Relaxed structures from a DFT study of the etch step *TaOF2 + *F → TaOF3(g) (the Ta is an adatom, and takes F from the terrace) on Ta(110) with 3.3 F per nm² on its terrace

They can include metastable forms and reference structures, such as a clean host or a free molecule. Learned potentials proposed many of the starting structures, and made any amorphous part.

A slab (F6OTa65), relaxed in r2SCAN+rVV10 with the first 32 atoms held:
72
Lattice="11.4097 0 0 -3.8032 10.7572 0 0 0 22.5" pbc="T T F"
Ta 0.951 1.345 6
Ta 3.803 1.345 6
Ta 6.656 1.345 6
Ta 9.508 1.345 6
Ta 0 4.034 6
Ta 2.852 4.034 6
Ta 5.705 4.034 6
Ta 8.557 4.034 6
Ta -0.951 6.723 6
Ta 1.902 6.723 6
Ta 4.754 6.723 6
Ta 7.606 6.723 6
Ta -1.902 9.412 6
Ta 0.951 9.412 6
Ta 3.803 9.412 6
Ta 6.656 9.412 6
Ta 0 0 8.329
Ta 2.852 0 8.329
Ta 5.705 0 8.329
Ta 8.557 0 8.329
Ta -0.951 2.689 8.329
Ta 1.902 2.689 8.329
Ta 4.754 2.689 8.329
Ta 7.606 2.689 8.329
Ta -1.902 5.379 8.329
Ta 0.951 5.379 8.329
Ta 3.803 5.379 8.329
Ta 6.656 5.379 8.329
Ta -2.852 8.068 8.329
Ta 0 8.068 8.329
Ta 2.852 8.068 8.329
Ta 5.705 8.068 8.329
Ta 0.938 1.338 10.632
Ta 6.646 1.344 10.643
Ta 2.845 3.985 10.583
Ta -0.945 6.716 10.62
Ta 1.908 6.707 10.649
Ta 4.775 6.737 10.628
Ta -1.905 9.403 10.628
Ta 0.961 9.416 10.618
Ta 3.804 9.423 10.636
Ta 6.666 9.418 10.65
Ta 3.799 1.33 10.668
Ta 9.494 1.35 10.686
Ta 0.001 4.041 10.664
Ta 5.716 4.047 10.669
Ta 8.556 4.047 10.667
Ta 7.608 6.735 10.705
Ta 3.802 5.217 12.737
Ta 1.84 2.671 12.827
Ta 0 8.093 12.762
Ta 7.548 2.716 12.86
Ta -1.76 5.34 12.886
Ta 2.884 8.057 12.927
Ta -3.721 10.727 12.913
Ta 1.85 10.746 12.902
Ta 8.399 0.038 12.96
Ta -0.953 2.724 12.961
Ta 4.803 2.686 12.96
Ta 1.023 5.358 13.014
Ta -2.752 8.069 12.963
Ta 5.684 8.15 12.995
Ta -0.984 10.708 12.957
Ta 6.611 5.352 13.185
F 4.199 1.022 14.315
F 9.011 1.742 14.271
F 8.42 6.424 14.309
O 2.778 6.461 14.268
F 6.138 9.991 14.276
Ta 4.619 6.614 15.005
F 6.257 5.501 15.312
F 4.69 7.386 16.724

A slab (F6OTa65), relaxed in r2SCAN+rVV10 with the first 32 atoms held:
72
Lattice="11.4097 0 0 -3.8032 10.7572 0 0 0 22.5" pbc="T T F"
Ta 0.951 1.345 6
Ta 3.803 1.345 6
Ta 6.656 1.345 6
Ta 9.508 1.345 6
Ta 0 4.034 6
Ta 2.852 4.034 6
Ta 5.705 4.034 6
Ta 8.557 4.034 6
Ta -0.951 6.723 6
Ta 1.902 6.723 6
Ta 4.754 6.723 6
Ta 7.606 6.723 6
Ta -1.902 9.412 6
Ta 0.951 9.412 6
Ta 3.803 9.412 6
Ta 6.656 9.412 6
Ta 0 0 8.329
Ta 2.852 0 8.329
Ta 5.705 0 8.329
Ta 8.557 0 8.329
Ta -0.951 2.689 8.329
Ta 1.902 2.689 8.329
Ta 4.754 2.689 8.329
Ta 7.606 2.689 8.329
Ta -1.902 5.379 8.329
Ta 0.951 5.379 8.329
Ta 3.803 5.379 8.329
Ta 6.656 5.379 8.329
Ta -2.852 8.068 8.329
Ta 0 8.068 8.329
Ta 2.852 8.068 8.329
Ta 5.705 8.068 8.329
Ta 0.964 1.328 10.631
Ta -0.02 4.03 10.618
Ta 2.835 4.012 10.628
Ta 8.551 4.011 10.633
Ta 4.745 6.694 10.643
Ta -1.873 9.417 10.65
Ta 0.973 9.421 10.632
Ta 3.817 9.418 10.623
Ta 6.715 9.445 10.577
Ta 6.659 1.327 10.652
Ta 9.513 1.339 10.674
Ta 3.802 1.35 10.657
Ta 5.696 4.022 10.677
Ta -0.94 6.75 10.655
Ta 1.902 6.713 10.705
Ta 7.611 6.709 10.709
Ta 7.682 2.621 12.842
Ta 9.428 5.343 12.766
Ta 5.829 8.151 12.753
Ta -0.9 2.679 12.942
Ta 1.86 2.704 12.857
Ta 4.731 2.733 12.938
Ta 3.722 5.327 12.9
Ta -2.787 8.141 12.921
Ta 0.019 8.141 12.931
Ta -3.719 10.724 12.915
Ta 1.936 10.697 12.894
Ta 2.858 0.018 12.958
Ta 0.81 5.307 12.959
Ta 2.989 8.12 12.971
Ta 4.741 10.726 12.97
Ta 6.596 5.323 13.188
F 4.395 0.98 14.299
F 10.065 0.955 14.294
F 6.295 3.305 14.329
F 0.508 6.755 14.441
O 3.278 6.739 14.519
Ta 5.07 7.057 15.045
F 6.496 5.679 15.303
F 5.421 8.129 16.553

A slab (F6OTa65), relaxed in r2SCAN+rVV10 with the first 32 atoms held:
72
Lattice="11.4097 0 0 -3.8032 10.7572 0 0 0 22.5" pbc="T T F"
Ta 0.951 1.345 6
Ta 3.803 1.345 6
Ta 6.656 1.345 6
Ta 9.508 1.345 6
Ta 0 4.034 6
Ta 2.852 4.034 6
Ta 5.705 4.034 6
Ta 8.557 4.034 6
Ta -0.951 6.723 6
Ta 1.902 6.723 6
Ta 4.754 6.723 6
Ta 7.606 6.723 6
Ta -1.902 9.412 6
Ta 0.951 9.412 6
Ta 3.803 9.412 6
Ta 6.656 9.412 6
Ta 0 0 8.329
Ta 2.852 0 8.329
Ta 5.705 0 8.329
Ta 8.557 0 8.329
Ta -0.951 2.689 8.329
Ta 1.902 2.689 8.329
Ta 4.754 2.689 8.329
Ta 7.606 2.689 8.329
Ta -1.902 5.379 8.329
Ta 0.951 5.379 8.329
Ta 3.803 5.379 8.329
Ta 6.656 5.379 8.329
Ta -2.852 8.068 8.329
Ta 0 8.068 8.329
Ta 2.852 8.068 8.329
Ta 5.705 8.068 8.329
Ta 6.662 1.315 10.625
Ta 2.864 3.997 10.604
Ta 8.552 4.029 10.65
Ta -0.935 6.737 10.62
Ta 4.762 6.702 10.634
Ta -1.888 9.407 10.633
Ta 3.832 9.417 10.642
Ta 6.698 9.423 10.584
Ta 0.961 1.333 10.652
Ta 3.827 1.33 10.665
Ta 9.492 1.348 10.666
Ta -0.019 4.05 10.669
Ta 5.714 4.013 10.664
Ta 1.908 6.715 10.695
Ta 7.618 6.708 10.681
Ta 0.976 9.405 10.686
Ta 7.556 2.646 12.815
Ta 1.962 2.674 12.847
Ta 3.829 5.231 12.839
Ta -1.927 5.452 12.81
Ta 5.83 8.113 12.819
Ta 2.807 0.015 12.912
Ta 10.376 2.734 12.92
Ta 2.995 8.043 12.949
Ta -2.791 8.125 12.911
Ta -0.01 8.063 12.929
Ta -3.743 10.702 12.898
Ta 8.576 -0.001 12.976
Ta 4.804 2.622 12.97
Ta 0.831 5.363 12.959
Ta 1.993 10.707 12.957
Ta 6.613 5.309 13.174
F 4.321 0.811 14.314
F 10.179 0.997 14.296
F 0.626 3.551 14.282
F 1.446 8.948 14.296
O 3.152 6.567 14.446
Ta 4.953 6.847 15.031
F 6.505 5.579 15.275
F 5.222 7.766 16.656

A slab (F3Ta64), relaxed in r2SCAN+rVV10 with the first 32 atoms held:
67
Lattice="11.4097 0 0 -3.8032 10.7572 0 0 0 22.5" pbc="T T F"
Ta 0.951 1.345 6
Ta 3.803 1.345 6
Ta 6.656 1.345 6
Ta 9.508 1.345 6
Ta 0 4.034 6
Ta 2.852 4.034 6
Ta 5.705 4.034 6
Ta 8.557 4.034 6
Ta -0.951 6.723 6
Ta 1.902 6.723 6
Ta 4.754 6.723 6
Ta 7.606 6.723 6
Ta -1.902 9.412 6
Ta 0.951 9.412 6
Ta 3.803 9.412 6
Ta 6.656 9.412 6
Ta 0 0 8.329
Ta 2.852 0 8.329
Ta 5.705 0 8.329
Ta 8.557 0 8.329
Ta -0.951 2.689 8.329
Ta 1.902 2.689 8.329
Ta 4.754 2.689 8.329
Ta 7.606 2.689 8.329
Ta -1.902 5.379 8.329
Ta 0.951 5.379 8.329
Ta 3.803 5.379 8.329
Ta 6.656 5.379 8.329
Ta -2.852 8.068 8.329
Ta 0 8.068 8.329
Ta 2.852 8.068 8.329
Ta 5.705 8.068 8.329
Ta 6.672 1.323 10.648
Ta 2.869 4.023 10.64
Ta 5.702 4.031 10.637
Ta 8.553 4.033 10.64
Ta -0.94 6.722 10.64
Ta 4.75 6.726 10.632
Ta 7.604 6.722 10.645
Ta -1.885 9.408 10.643
Ta 6.676 9.403 10.64
Ta 0.973 1.328 10.669
Ta 3.821 1.332 10.672
Ta 9.51 1.344 10.665
Ta -0.003 4.036 10.667
Ta 1.9 6.714 10.656
Ta 0.975 9.4 10.652
Ta 3.82 9.412 10.659
Ta 7.559 2.726 12.841
Ta 8.604 0.012 12.941
Ta 1.982 2.669 12.859
Ta 4.763 2.671 12.946
Ta 10.366 2.74 12.92
Ta 0.905 5.368 12.922
Ta 3.818 5.353 12.872
Ta 6.592 5.391 12.873
Ta 9.434 5.419 12.862
Ta 0.06 8.009 12.877
Ta 5.746 8.041 12.862
Ta -2.814 8.078 12.886
Ta 2.881 8.053 12.883
Ta -3.684 10.667 12.889
Ta -0.907 10.713 12.94
Ta 2.036 10.683 12.905
F 4.425 0.922 14.284
F 10.238 0.97 14.275
F 0.585 3.491 14.269

A slab (F3Ta64), relaxed in r2SCAN+rVV10 with the first 32 atoms held:
67
Lattice="11.4097 0 0 -3.8032 10.7572 0 0 0 22.5" pbc="T T F"
Ta 0.951 1.345 6
Ta 3.803 1.345 6
Ta 6.656 1.345 6
Ta 9.508 1.345 6
Ta 0 4.034 6
Ta 2.852 4.034 6
Ta 5.705 4.034 6
Ta 8.557 4.034 6
Ta -0.951 6.723 6
Ta 1.902 6.723 6
Ta 4.754 6.723 6
Ta 7.606 6.723 6
Ta -1.902 9.412 6
Ta 0.951 9.412 6
Ta 3.803 9.412 6
Ta 6.656 9.412 6
Ta 0 0 8.329
Ta 2.852 0 8.329
Ta 5.705 0 8.329
Ta 8.557 0 8.329
Ta -0.951 2.689 8.329
Ta 1.902 2.689 8.329
Ta 4.754 2.689 8.329
Ta 7.606 2.689 8.329
Ta -1.902 5.379 8.329
Ta 0.951 5.379 8.329
Ta 3.803 5.379 8.329
Ta 6.656 5.379 8.329
Ta -2.852 8.068 8.329
Ta 0 8.068 8.329
Ta 2.852 8.068 8.329
Ta 5.705 8.068 8.329
Ta 0.948 1.352 10.638
Ta 6.643 1.364 10.648
Ta -0.011 4.035 10.645
Ta 2.841 4.036 10.64
Ta 5.69 4.044 10.637
Ta 8.535 4.04 10.648
Ta -0.95 6.722 10.639
Ta 4.748 6.734 10.64
Ta -1.895 9.408 10.635
Ta 0.952 9.412 10.639
Ta 3.799 9.422 10.645
Ta 6.648 9.413 10.638
Ta 3.8 1.345 10.68
Ta 9.497 1.352 10.677
Ta 1.899 6.725 10.663
Ta 7.605 6.726 10.68
Ta -1.876 5.358 12.828
Ta 3.751 5.415 12.844
Ta -3.759 10.726 12.791
Ta 1.929 10.74 12.828
Ta 1.823 2.718 12.895
Ta 4.753 2.755 12.945
Ta 7.52 2.75 12.905
Ta 0.924 5.349 12.896
Ta 6.594 5.358 12.945
Ta -2.822 8.088 12.945
Ta -0.001 8.069 12.886
Ta 2.872 8.103 12.896
Ta 5.652 8.132 12.894
Ta -0.96 10.721 12.945
Ta 8.523 0.004 12.954
Ta 10.444 2.721 12.954
F 3.299 1.685 14.265
F 9.003 1.702 14.285
F 7.117 7.085 14.266

A slab (F3Ta64), relaxed in r2SCAN+rVV10 with the first 32 atoms held:
67
Lattice="11.4097 0 0 -3.8032 10.7572 0 0 0 22.5" pbc="T T F"
Ta 0.951 1.345 6
Ta 3.803 1.345 6
Ta 6.656 1.345 6
Ta 9.508 1.345 6
Ta 0 4.034 6
Ta 2.852 4.034 6
Ta 5.705 4.034 6
Ta 8.557 4.034 6
Ta -0.951 6.723 6
Ta 1.902 6.723 6
Ta 4.754 6.723 6
Ta 7.606 6.723 6
Ta -1.902 9.412 6
Ta 0.951 9.412 6
Ta 3.803 9.412 6
Ta 6.656 9.412 6
Ta 0 0 8.329
Ta 2.852 0 8.329
Ta 5.705 0 8.329
Ta 8.557 0 8.329
Ta -0.951 2.689 8.329
Ta 1.902 2.689 8.329
Ta 4.754 2.689 8.329
Ta 7.606 2.689 8.329
Ta -1.902 5.379 8.329
Ta 0.951 5.379 8.329
Ta 3.803 5.379 8.329
Ta 6.656 5.379 8.329
Ta -2.852 8.068 8.329
Ta 0 8.068 8.329
Ta 2.852 8.068 8.329
Ta 5.705 8.068 8.329
Ta 3.802 1.345 10.639
Ta 9.514 1.334 10.64
Ta 0.012 4.032 10.64
Ta 2.863 4.033 10.645
Ta 5.728 4.028 10.648
Ta 8.572 4.023 10.637
Ta 1.905 6.716 10.638
Ta 7.619 6.703 10.648
Ta -1.903 9.413 10.639
Ta 0.944 9.417 10.635
Ta 3.811 9.412 10.638
Ta 6.66 9.403 10.645
Ta 0.953 1.343 10.664
Ta 6.657 1.341 10.68
Ta -0.948 6.723 10.68
Ta 4.765 6.716 10.677
Ta -0.898 2.652 12.844
Ta 4.73 2.71 12.828
Ta 2.809 8.098 12.791
Ta 8.53 8.084 12.828
Ta 2.854 -0.001 12.886
Ta 1.929 2.719 12.896
Ta 7.669 2.709 12.945
Ta 1.03 5.349 12.894
Ta 6.743 5.317 12.905
Ta 9.51 5.313 12.944
Ta 0.01 8.104 12.945
Ta 1.871 10.735 12.945
Ta 4.808 10.692 12.894
Ta 7.588 10.722 12.897
Ta 3.819 5.346 12.954
Ta 5.74 8.064 12.954
F 7.146 0.982 14.265
F -0.446 6.382 14.265
F 5.26 6.365 14.284

A slab (F6OTa65), relaxed in r2SCAN+rVV10 with the first 32 atoms held:
72
Lattice="11.4097 0 0 -3.8032 10.7572 0 0 0 22.5" pbc="T T F"
Ta 0.951 1.345 6
Ta 3.803 1.345 6
Ta 6.656 1.345 6
Ta 9.508 1.345 6
Ta 0 4.034 6
Ta 2.852 4.034 6
Ta 5.705 4.034 6
Ta 8.557 4.034 6
Ta -0.951 6.723 6
Ta 1.902 6.723 6
Ta 4.754 6.723 6
Ta 7.606 6.723 6
Ta -1.902 9.412 6
Ta 0.951 9.412 6
Ta 3.803 9.412 6
Ta 6.656 9.412 6
Ta 0 0 8.329
Ta 2.852 0 8.329
Ta 5.705 0 8.329
Ta 8.557 0 8.329
Ta -0.951 2.689 8.329
Ta 1.902 2.689 8.329
Ta 4.754 2.689 8.329
Ta 7.606 2.689 8.329
Ta -1.902 5.379 8.329
Ta 0.951 5.379 8.329
Ta 3.803 5.379 8.329
Ta 6.656 5.379 8.329
Ta -2.852 8.068 8.329
Ta 0 8.068 8.329
Ta 2.852 8.068 8.329
Ta 5.705 8.068 8.329
Ta 0.9 1.299 10.554
Ta 9.493 1.367 10.645
Ta 2.867 4.054 10.621
Ta -0.961 6.725 10.646
Ta 4.788 6.748 10.59
Ta 7.62 6.711 10.647
Ta 0.962 9.406 10.636
Ta 6.667 9.418 10.638
Ta 3.809 1.339 10.669
Ta 6.65 1.339 10.661
Ta -0.01 4.038 10.684
Ta 5.712 4.038 10.703
Ta 8.55 4.045 10.652
Ta 1.892 6.709 10.678
Ta -1.889 9.398 10.68
Ta 3.809 9.424 10.668
Ta 1.834 2.575 12.7
Ta 7.617 2.645 12.848
Ta 3.8 5.465 12.832
Ta 0.034 8.045 12.819
Ta 11.38 0.064 12.896
Ta 6.722 5.41 12.934
Ta 9.468 5.447 12.909
Ta 2.836 8.057 12.934
Ta 5.729 8.058 12.854
Ta 1.906 10.715 12.859
Ta 8.641 0.025 12.951
Ta 10.409 2.692 12.994
Ta 8.502 8.049 12.965
Ta -0.912 10.723 12.959
Ta 4.763 2.634 13.107
Ta 0.993 5.357 13.142
F 4.268 9.09 14.271
F -2.408 9.767 14.281
O 4.378 4.334 14.383
F -0.714 4.375 14.353
Ta 2.726 3.402 15.078
F 4.24 2.072 15.239
F 1.728 5.121 15.241
F 1.824 2.518 16.464

A slab (F6OTa65), relaxed in r2SCAN+rVV10 with the first 32 atoms held:
72
Lattice="11.4097 0 0 -3.8032 10.7572 0 0 0 22.5" pbc="T T F"
Ta 0.951 1.345 6
Ta 3.803 1.345 6
Ta 6.656 1.345 6
Ta 9.508 1.345 6
Ta 0 4.034 6
Ta 2.852 4.034 6
Ta 5.705 4.034 6
Ta 8.557 4.034 6
Ta -0.951 6.723 6
Ta 1.902 6.723 6
Ta 4.754 6.723 6
Ta 7.606 6.723 6
Ta -1.902 9.412 6
Ta 0.951 9.412 6
Ta 3.803 9.412 6
Ta 6.656 9.412 6
Ta 0 0 8.329
Ta 2.852 0 8.329
Ta 5.705 0 8.329
Ta 8.557 0 8.329
Ta -0.951 2.689 8.329
Ta 1.902 2.689 8.329
Ta 4.754 2.689 8.329
Ta 7.606 2.689 8.329
Ta -1.902 5.379 8.329
Ta 0.951 5.379 8.329
Ta 3.803 5.379 8.329
Ta 6.656 5.379 8.329
Ta -2.852 8.068 8.329
Ta 0 8.068 8.329
Ta 2.852 8.068 8.329
Ta 5.705 8.068 8.329
Ta 0.933 1.355 10.64
Ta 9.498 1.367 10.633
Ta 2.834 4.014 10.607
Ta 4.776 6.753 10.572
Ta 0.95 9.412 10.637
Ta 6.661 9.414 10.618
Ta 3.807 1.336 10.653
Ta 6.65 1.338 10.651
Ta -0.01 4.042 10.716
Ta 5.713 4.035 10.668
Ta 8.555 4.052 10.651
Ta -0.974 6.714 10.666
Ta 1.879 6.724 10.657
Ta 7.608 6.71 10.668
Ta -1.903 9.399 10.677
Ta 3.805 9.431 10.657
Ta 3.767 5.515 12.699
Ta 7.641 2.671 12.816
Ta 0.02 8.053 12.829
Ta 5.743 8.062 12.844
Ta 8.616 0.031 12.942
Ta 11.342 0.026 12.855
Ta 1.917 2.69 12.896
Ta 9.428 5.429 12.94
Ta 2.83 8.083 12.933
Ta -0.909 10.749 12.927
Ta 1.887 10.724 12.867
Ta 10.378 2.678 12.981
Ta 6.569 5.38 13.029
Ta 8.494 8.039 12.972
Ta 4.785 2.618 13.083
Ta 0.975 5.466 13.186
O 4.948 4.612 14.231
F -0.661 4.299 14.344
F 4.283 9.067 14.267
F -2.391 9.831 14.261
Ta 3.104 4.092 14.934
F 1.764 2.61 15.126
F 4.352 2.495 15.228
F 1.544 5.267 15.349

A slab (F6OTa65), relaxed in r2SCAN+rVV10 with the first 32 atoms held:
72
Lattice="11.4097 0 0 -3.8032 10.7572 0 0 0 22.5" pbc="T T F"
Ta 0.951 1.345 6
Ta 3.803 1.345 6
Ta 6.656 1.345 6
Ta 9.508 1.345 6
Ta 0 4.034 6
Ta 2.852 4.034 6
Ta 5.705 4.034 6
Ta 8.557 4.034 6
Ta -0.951 6.723 6
Ta 1.902 6.723 6
Ta 4.754 6.723 6
Ta 7.606 6.723 6
Ta -1.902 9.412 6
Ta 0.951 9.412 6
Ta 3.803 9.412 6
Ta 6.656 9.412 6
Ta 0 0 8.329
Ta 2.852 0 8.329
Ta 5.705 0 8.329
Ta 8.557 0 8.329
Ta -0.951 2.689 8.329
Ta 1.902 2.689 8.329
Ta 4.754 2.689 8.329
Ta 7.606 2.689 8.329
Ta -1.902 5.379 8.329
Ta 0.951 5.379 8.329
Ta 3.803 5.379 8.329
Ta 6.656 5.379 8.329
Ta -2.852 8.068 8.329
Ta 0 8.068 8.329
Ta 2.852 8.068 8.329
Ta 5.705 8.068 8.329
Ta 3.772 1.313 10.611
Ta 9.507 1.344 10.633
Ta -0.023 4.049 10.638
Ta 8.546 4.041 10.649
Ta 5.722 4.066 10.63
Ta 1.886 6.734 10.646
Ta 7.6 6.74 10.626
Ta 0.954 9.42 10.642
Ta 3.81 9.408 10.626
Ta 6.642 9.42 10.638
Ta 0.943 1.364 10.666
Ta 6.648 1.351 10.68
Ta 2.848 4.035 10.652
Ta -0.963 6.734 10.692
Ta 4.743 6.703 10.655
Ta -1.909 9.413 10.676
Ta 4.725 2.661 12.799
Ta 10.39 2.745 12.822
Ta 2.847 8.078 12.828
Ta 11.32 0.038 12.879
Ta 0.922 5.385 12.909
Ta 6.689 5.387 12.878
Ta 0.036 8.103 12.922
Ta 5.683 8.078 12.858
Ta 8.467 8.099 12.946
Ta -0.911 10.75 12.945
Ta 4.775 10.74 12.878
Ta 1.868 2.692 13.018
Ta 7.619 2.695 12.977
Ta 3.813 5.377 13.04
Ta 9.425 5.418 12.963
Ta 1.91 10.7 12.975
O 2.202 4.476 14.22
F 7.199 0.964 14.301
F -1.455 7.279 14.315
F -2.43 9.877 14.269
Ta 3.673 3.393 15.18
F 2.109 2.177 15.262
F 4.318 5.244 15.328
F 4.723 2.584 16.51
